Relaxed surfaces of Y2NiBi4 (P-4m2)

Miller indices refer to the conventional cell with roughly a = 4.5 Å, c = 9.4 Å. A slab's termination, or an adsorbate's site, needn't be the most stable one. Unless it was free, the lattice is the bulk crystal's, which may come from another functional.

A (001) slab (8 Bi, 2 Ni and 4 Y atoms), relaxed in r2SCAN+rVV10 with the first 5 atoms held:
14
Lattice="4.4585 0 0 0 4.4585 0 0 0 31.5146" pbc="T T F"
Ni 0 0 12.345
Bi 2.229 0 13.618
Y 0 2.229 14.474
Bi 0 0 17.04
Bi 2.229 2.229 17.04
Bi 2.229 2.229 7.381
Bi 0 0 7.776
Y 2.229 0 10.211
Bi 0 2.229 11.05
Y 2.229 0 19.702
Bi 0 2.229 20.321
Ni 0 0 21.741
Bi 2.229 0 23.264
Y 0 2.229 23.441
